Relaxed structures from a DFT study of an O vacancy near the interface of Al2O3 on Al0.25Ga0.75N(0001)

They can include metastable forms and reference structures, such as a clean host or a free molecule. Learned potentials proposed many of the starting structures, and made any amorphous part.

A periodic cell (Al142Ga112H8N150O157, charge +1, net moment 1 μB), relaxed in HSE06:
569
Lattice="11.037 11.47 0 -11.92 11.47 0 -0.3357 -0.4538 23.5157" pbc="T T T"
N -8.429 12.352 0.018
N 3.056 12.368 0.036
N -6.344 14.649 0.045
N 2.526 3.991 0.128
N -0.523 4.785 0.141
N -3.628 5.499 0.071
N 0.817 10.127 0.143
N 5.14 14.656 0.05
N 2.09 15.476 0.125
N -0.97 16.269 0.127
N -4.078 16.967 0.078
N 0.359 21.559 0.064
N 0.354 1.678 0.211
N 4.708 6.289 0.217
N -4.544 8.594 0.174
N 6.906 8.592 0.191
N 3.927 9.332 0.245
N -0.083 13.165 0.219
N -3.196 13.871 0.158
N 8.281 13.866 0.165
N 4.272 17.767 0.208
N 1.735 7.084 0.291
N -1.417 7.854 0.288
N -7.525 9.328 0.25
N -2.347 10.923 0.322
N 9.11 10.919 0.336
N -5.38 11.633 0.313
N 6.088 11.635 0.327
N 1.292 18.555 0.285
N -1.887 19.316 0.331
Al -6.746 12.926 0.729
Al 4.738 12.939 0.743
Ga -9.739 13.641 0.734
Ga 1.743 13.662 0.74
Ga -4.573 15.191 0.694
Ga 6.911 15.192 0.698
Ga -1.004 2.996 0.771
Ga 1.228 5.253 0.82
Ga -1.899 6.013 0.805
Ga -4.938 6.769 0.779
Ga -8.912 10.62 0.759
Ga 2.588 10.644 0.804
Ga -1.447 14.485 0.763
Ga -7.602 15.931 0.775
Ga 3.88 15.941 0.772
Ga 0.78 16.73 0.813
Ga -2.352 17.474 0.817
Ga -5.384 18.232 0.79
Al 3.044 19.047 0.849
Ga -0.967 22.804 0.813
Al 3.485 7.575 0.856
Ga 0.36 8.357 0.869
Ga -2.797 9.091 0.884
Ga 8.656 9.091 0.904
Al -5.807 9.834 0.855
Al 5.652 9.836 0.86
Ga -0.527 11.366 0.851
Al -3.633 12.186 0.876
Al 7.838 12.185 0.891
Ga -0.092 19.823 0.855
N -0.967 2.969 2.718
N 4.31 4.49 2.732
N -4.957 6.802 2.733
N 6.516 6.799 2.744
N 3.394 7.564 2.742
N -5.819 9.891 2.741
N 5.65 9.891 2.748
N -8.931 10.668 2.72
N -6.752 12.864 2.673
N 4.727 12.87 2.683
N -9.771 13.638 2.707
N 1.71 13.644 2.712
N -1.409 14.444 2.714
N -4.528 15.197 2.692
N 6.955 15.2 2.693
N 3.871 15.964 2.73
N 2.953 19.033 2.735
N 1.238 5.303 2.768
N -1.866 6.021 2.759
N 0.391 8.311 2.804
N -2.75 9.091 2.804
N 8.715 9.09 2.819
N 2.556 10.675 2.75
N -0.534 11.38 2.778
N 10.943 11.37 2.755
N -3.68 12.152 2.756
N 7.794 12.153 2.768
N 0.794 16.775 2.764
N -2.314 17.486 2.77
N -0.055 19.778 2.795
Ga -7.612 9.368 3.344
Al -5.42 11.654 3.333
Al 6.055 11.652 3.343
Al -8.48 12.399 3.337
Ga -6.286 14.663 3.323
Ga 5.195 14.669 3.325
Ga 0.362 1.695 3.361
Ga 2.546 3.973 3.352
Ga -0.533 4.749 3.382
Ga -3.647 5.508 3.355
Ga 4.747 6.282 3.359
Al 1.68 7.046 3.383
Ga -1.412 7.81 3.388
Ga -4.524 8.582 3.397
Ga 6.945 8.579 3.409
Ga 3.867 9.364 3.365
Ga 0.808 10.12 3.41
Ga -2.322 10.89 3.397
Ga 9.158 10.888 3.396
Al 3.001 12.41 3.353
Ga -0.079 13.179 3.369
Ga -3.19 13.946 3.354
Ga 8.288 13.945 3.359
Ga 2.106 15.452 3.351
Ga -0.975 16.222 3.385
Ga -4.094 16.973 3.362
Ga 4.309 17.758 3.35
Al 1.236 18.518 3.376
Ga -1.858 19.278 3.385
Ga 0.364 21.586 3.398
N 6.075 11.647 5.245
N -5.401 11.65 5.235
N 0.31 1.721 5.318
N -2.7 2.475 5.317
N 2.54 3.975 5.304
N -0.555 4.707 5.342
N -3.669 5.546 5.309
N -6.687 6.316 5.307
N 4.789 6.313 5.317
N 1.662 7.035 5.281
N -1.445 7.84 5.337
N -4.491 8.565 5.349
N -7.641 9.388 5.295
N 3.836 9.385 5.312
N -10.657 10.128 5.343
N -2.309 10.84 5.347
N 9.169 10.838 5.349
N -8.518 12.368 5.256
N 2.961 12.371 5.267
N -0.131 13.197 5.323
N -3.141 13.948 5.314
N -6.28 14.685 5.282
N 5.2 14.685 5.282
N 2.1 15.45 5.302
N -0.996 16.179 5.344
N -4.114 17.015 5.316
N 1.22 18.507 5.274
N -1.89 19.31 5.336
N 6.983 8.562 5.36
N 0.824 10.128 5.352
Ga 2.094 2.192 5.948
Al -0.978 2.957 5.945
Ga -4.067 3.734 5.913
Ga 4.316 4.505 5.896
Ga -1.876 6.027 5.918
Al -4.951 6.809 5.901
Al 6.525 6.806 5.913
Ga -8.053 7.584 5.91
Ga 3.425 7.58 5.925
Ga 0.348 8.328 5.94
Al -2.747 9.088 5.928
Al 8.729 9.085 5.932
Ga -5.849 9.871 5.905
Ga 5.629 9.868 5.921
Al -8.93 10.632 5.92
Al 2.55 10.633 5.931
Ga 7.84 12.149 5.925
Ga -3.638 12.153 5.921
Ga -6.746 12.899 5.897
Ga 4.733 12.901 5.905
Al -1.421 14.432 5.948
Ga -4.509 15.204 5.918
Ga 3.876 15.979 5.89
Ga 0.778 16.726 5.95
Ga -2.32 17.498 5.922
Ga -0.098 19.798 5.935
Ga -0.093 -0.082 5.962
Ga 1.22 5.253 5.951
Ga -0.533 11.392 5.962
Ga 1.654 13.667 5.951
N 4.264 4.496 7.839
N -4.951 6.812 7.789
N 6.527 6.807 7.802
N -2.729 9.104 7.823
N 8.748 9.1 7.83
N -8.915 10.608 7.821
N 2.566 10.608 7.832
N -6.76 12.918 7.85
N 3.827 15.967 7.831
N -0.062 -0.051 7.921
N 2.057 2.229 7.93
N -0.983 2.904 7.858
N -4.045 3.701 7.865
N 1.247 5.225 7.929
N -1.863 6.013 7.86
N -8.05 7.624 7.863
N 3.426 7.62 7.879
N 0.35 8.315 7.889
N -5.896 9.88 7.853
N 5.58 9.876 7.868
N -0.498 11.422 7.919
N -3.638 12.181 7.879
N 7.838 12.175 7.885
N 4.717 12.916 7.857
N 1.616 13.7 7.927
N -1.424 14.379 7.86
N -4.486 15.173 7.871
N 0.807 16.698 7.926
N -2.306 17.484 7.864
N -0.097 19.787 7.884
Ga -3.646 5.525 8.449
Ga -6.725 6.301 8.405
Ga 4.754 6.298 8.42
Ga -4.523 8.623 8.426
Ga 6.957 8.618 8.44
Ga -6.296 14.707 8.439
Ga 5.183 14.707 8.436
Al 0.327 1.689 8.538
Al -2.735 2.449 8.453
Al 2.567 3.973 8.485
Ga -0.574 4.717 8.496
Ga 1.674 7.047 8.516
Ga -1.423 7.798 8.489
Al -7.623 9.38 8.46
Al 3.852 9.377 8.474
Ga -10.672 10.095 8.53
Ga 0.808 10.096 8.534
Ga -2.285 10.894 8.487
Ga 9.19 10.887 8.498
Ga -5.419 11.663 8.494
Ga 6.056 11.661 8.503
Ga -8.522 12.39 8.5
Ga 2.952 12.393 8.51
Al -0.113 13.164 8.539
Al -3.174 13.923 8.457
Al 2.129 15.443 8.477
Ga -1.016 16.192 8.502
Ga -4.082 16.995 8.466
Ga 1.234 18.525 8.501
Ga -1.865 19.266 8.502
N -2.709 2.471 10.338
N -6.715 6.281 10.327
N 4.762 6.278 10.341
N -3.146 13.945 10.341
N 2.64 3.984 10.407
N -3.681 5.54 10.396
N -1.42 7.769 10.436
N -4.545 8.705 10.361
N 6.933 8.696 10.376
N -7.626 9.414 10.358
N 3.846 9.409 10.373
N -2.262 10.895 10.433
N 9.208 10.885 10.448
N -6.321 14.744 10.378
N 5.16 14.74 10.374
N 2.208 15.453 10.388
N -4.112 17.01 10.415
N 0.302 1.682 10.496
N -0.614 4.696 10.47
N 1.683 7.015 10.499
N -10.63 10.045 10.497
N 0.847 10.044 10.502
N -5.455 11.676 10.457
N 6.015 11.672 10.468
N -8.544 12.357 10.472
N 2.924 12.361 10.482
N -0.138 13.158 10.492
N -1.047 16.174 10.475
N 1.248 18.5 10.476
N -1.861 19.234 10.45
Ga -4.077 3.721 10.907
Ga 1.214 5.19 10.919
Ga -4.983 6.873 10.939
Ga -4.517 15.19 10.914
Ga 0.789 16.673 10.886
Ga 2.092 2.217 11.039
Al -1.031 2.929 11.032
Al 4.378 4.562 10.992
Ga 6.498 6.866 10.957
Ga -7.99 7.599 10.96
Ga 3.488 7.593 10.98
Ga -2.734 9.12 10.964
Ga 8.742 9.107 10.996
Al -5.89 9.913 10.983
Al 5.588 9.903 10.99
Ga -6.788 12.981 11.017
Ga 4.68 12.982 11.022
Al -1.464 14.408 11.037
Al 3.939 16.033 10.977
Ga -1.95 6.018 11.116
Ga 0.334 8.256 11.138
Al -8.926 10.598 11.1
Al 2.549 10.601 11.112
Ga -3.637 12.163 11.051
Ga 7.834 12.159 11.054
Ga 1.644 13.703 11.06
Ga -0.105 19.727 11.138
Ga -11.984 11.281 11.176
Ga -0.501 11.297 11.165
Ga -2.385 17.485 11.168
H -3.596 12.188 12.592
H 7.868 12.206 12.595
O 6.582 7.337 12.726
O -4.9 7.37 12.705
O -6.169 9.919 12.724
O 5.322 9.894 12.732
O -4.58 14.847 12.749
O 6.904 14.862 12.748
O 4.292 16.231 12.744
O 0.715 16.461 12.719
O 1.054 4.952 12.763
O -7.619 7.48 12.767
O 3.853 7.468 12.788
O -2.416 8.998 12.794
O -7.153 13.476 12.843
O 4.305 13.49 12.843
O -7.204 16.225 12.763
O -2.865 20.423 12.819
O -1.075 2.951 12.868
O -2.506 6.144 12.941
O -8.898 10.787 12.897
O 2.585 10.788 12.912
O -1.51 14.452 12.865
O 1.915 2.386 12.981
O 0.216 7.88 13.046
O -0.238 10.747 12.982
O 1.443 13.896 12.987
O -2.922 17.586 13.004
O -0.209 19.344 13.043
O -0.696 22.187 12.985
Al -3.349 7.7 13.512
Al 0.547 3.431 13.63
Al -6.221 14.856 13.623
Al 5.252 14.855 13.614
Al -3.779 19.112 13.552
Al -6.186 8.305 13.678
Al 5.309 8.281 13.698
Al -3.155 14.331 13.744
Al 0.078 15.027 13.657
Al -2.728 2.846 13.757
Al 3.974 6.032 13.816
Al 0.807 6.37 13.8
Al -7.329 10.75 13.844
Al 4.16 10.724 13.834
Al 3.543 17.506 13.784
Al 0.396 17.844 13.78
Al -0.906 9.24 13.895
Al -1.357 20.648 13.937
Al -8.553 13.594 13.977
Al 2.893 13.627 13.979
Al -10.339 11.134 14.168
Al 1.141 11.163 14.193
O -3.222 12.764 14.626
O 8.261 12.754 14.634
O -0.809 16.845 14.601
O 1.968 17.636 14.648
O -0.422 5.548 14.737
Al -2.198 5.715 14.661
O 2.38 6.151 14.673
O -4.538 8.581 14.739
O 6.955 8.556 14.753
O -6.358 11.868 14.827
O 5.099 11.865 14.813
O -7.761 14.968 14.849
O 3.728 14.992 14.842
Al -2.587 17.187 14.789
O -6.373 6.773 14.894
O 5.091 6.774 14.925
O -1.983 7.608 14.929
O -7.247 9.309 14.866
O 4.224 9.297 14.872
O 0.459 0.827 15.02
O -2.428 3.989 15.042
O -8.79 12.12 14.982
O 2.656 12.159 14.997
O -2.888 15.436 15.049
O -2.332 19.082 14.987
O 0.72 9.651 15.128
O -2.012 10.199 15.104
O 9.477 10.19 15.102
O -0.003 12.272 15.067
O -5.221 14.392 15.085
O 6.279 14.378 15.065
O 0.3 21.122 15.125
Al 9.747 11.904 15.226
Al -1.754 11.925 15.265
O 0.767 3.381 15.379
Al 6.606 12.54 15.43
Al -4.868 12.579 15.441
O 0.398 14.827 15.392
O -3.936 5.861 15.534
O -4.399 17.33 15.527
Al 8.009 9.534 15.827
Al -3.511 9.582 15.811
Al -4.99 7.241 15.983
Al 6.501 7.239 16.013
Al -3.979 4.136 16.168
Al -4.406 15.62 16.18
Al -0.564 16.219 16.323
Al -0.166 4.76 16.36
O -4.197 11.047 16.412
O 7.262 10.997 16.391
Al -7.388 12.21 16.363
Al 4.07 12.215 16.353
Al 1.916 17.814 16.419
Al 0.546 1.93 16.541
Al 2.343 6.301 16.455
Al -7.456 9.025 16.557
Al 4.002 9.013 16.559
Al 0.113 13.41 16.552
Al -7.54 15.303 16.59
Al 3.915 15.329 16.582
Al -1.929 7.509 16.733
O -8.968 8.096 16.727
O 2.479 8.073 16.744
O -1.141 1.232 16.765
Al 0.958 9.082 16.764
O -1.601 12.75 16.792
O -2.175 17.173 16.822
Al 0.542 20.575 16.772
O 0.306 17.603 16.881
Al -2.282 18.95 16.907
O 0.768 6.05 17.027
O -3.525 8.22 16.977
O -5.764 12.819 17.046
O 5.712 12.793 17.028
O -3.943 19.645 16.979
O -1.771 5.79 17.056
O -8.104 13.714 17.133
O 3.387 13.735 17.131
O -6.176 7.933 17.213
O 5.289 7.945 17.231
O -5.969 15.877 17.233
O 5.501 15.881 17.225
O 3.305 5.085 17.296
O -0.736 8.704 17.28
O 3.929 10.649 17.302
O -7.504 10.652 17.306
O 2.839 16.584 17.285
O -1.118 20.248 17.302
O -0.242 3.389 17.548
O -0.645 14.887 17.547
O -2.989 3.62 17.624
O -3.42 15.183 17.664
Al -1.858 2.311 17.93
Al 6.715 11.732 17.917
Al -4.75 11.776 17.943
Al -2.297 13.872 17.949
O -10.427 12.795 17.994
O 1.083 12.816 17.988
O -9.912 9.8 18.357
O 1.499 9.801 18.356
Al -2.445 5.063 18.584
O 8.05 12.53 18.636
Al -2.835 16.725 18.559
O -3.425 12.593 18.659
Al -8.65 13.692 18.813
Al 2.822 13.715 18.804
Al -6.405 7.583 18.942
Al -1.131 9.319 18.928
O -2.194 18.603 18.87
Al 5.042 7.587 18.956
Al -1.647 20.659 18.985
O -5.549 10.697 19.092
O 5.89 10.699 19.088
Al -10.403 11.376 19.097
Al 1.113 11.42 19.1
Al -6.013 16.018 19.051
Al 5.428 16.003 19.051
O 2.101 3.569 19.212
O -2.754 10.031 19.195
O 8.677 10.003 19.236
Al -7.377 10.566 19.22
Al 4.075 10.566 19.22
O -0.604 10.984 19.197
O 1.666 15.071 19.215
Al 2.486 16.698 19.247
O -1.078 22.377 19.193
Al 0.281 3.318 19.327
Al 2.987 5.164 19.261
O 4.674 5.915 19.309
O -7.729 8.731 19.262
O 3.701 8.733 19.273
Al -0.162 14.859 19.335
O 4.214 17.389 19.298
O 1.781 6.518 19.435
O 1.247 18.038 19.361
O -0.939 2.039 19.478
O -0.849 4.832 19.487
Al 1.9 8.347 19.506
O -8.52 11.986 19.461
O 2.945 11.996 19.464
O -1.362 13.561 19.485
O -7.149 14.686 19.525
O 4.338 14.658 19.532
O -1.272 16.329 19.485
Al 1.507 19.84 19.527
O -3.958 5.053 19.584
Al 9.395 11.829 19.579
Al -2.067 11.904 19.577
O -4.38 16.592 19.58
Al -0.048 6.453 19.717
O 0.039 8.252 19.749
Al -4.329 9.59 19.705
Al 7.096 9.604 19.74
Al -0.624 18.049 19.699
O -4.966 8.006 19.792
O 6.46 8.023 19.826
O -0.318 19.898 19.965
O -10.332 11.119 21.016
O 1.133 11.19 21.056
O 0.545 3.506 21.212
O 3.073 4.988 21.189
O -7.485 10.528 21.188
O 3.951 10.527 21.191
O -5.209 13.48 21.219
O 6.272 13.481 21.229
O 0.106 15.018 21.22
O 2.608 16.514 21.175
O -9.422 8.59 21.345
O 1.948 8.642 21.321
O -2.62 12.005 21.297
O 8.835 11.987 21.299
O -8.51 13.655 21.427
O 2.969 13.682 21.438
Al -6.699 14.33 21.431
Al 4.784 14.332 21.435
O -6.123 16.149 21.432
O 5.35 16.153 21.432
O -2.534 3.755 21.487
Al -3.885 5.029 21.542
O -0.597 6.24 21.47
O -4.167 9.64 21.474
O 7.216 9.676 21.509
O -2.986 15.241 21.485
Al -4.332 16.519 21.523
O -1.121 17.757 21.46
O -3.422 6.827 21.586
O -6.637 7.559 21.59
O 4.775 7.557 21.601
O -1.344 9.228 21.61
Al -8.736 11.834 21.552
Al 2.748 11.868 21.579
O -3.923 18.319 21.613
O -1.907 20.662 21.627
Al 0.033 20.983 21.629
Al -4.825 7.978 21.746
Al -1.331 15.939 21.731
Al 2.24 3.528 21.763
Al -0.876 4.431 21.76
Al 6.595 7.994 21.765
Al 0.498 9.647 21.77
Al -3.595 13.516 21.781
Al 7.885 13.498 21.788
Al 1.798 15.036 21.757
Al 4.467 5.802 21.868
Al -7.799 8.918 21.9
Al 3.612 8.917 21.889
Al 4.028 17.288 21.858
Al -1.79 7.45 21.963
Al -2.681 10.394 22.02
Al 8.735 10.384 22.035
Al -2.309 18.928 22.02
H 0.011 1.203 22.708
H -0.427 12.686 22.715
H 1.353 6.644 22.789
H -5.693 11.166 22.805
H 5.783 11.163 22.819
H 0.926 18.124 22.782
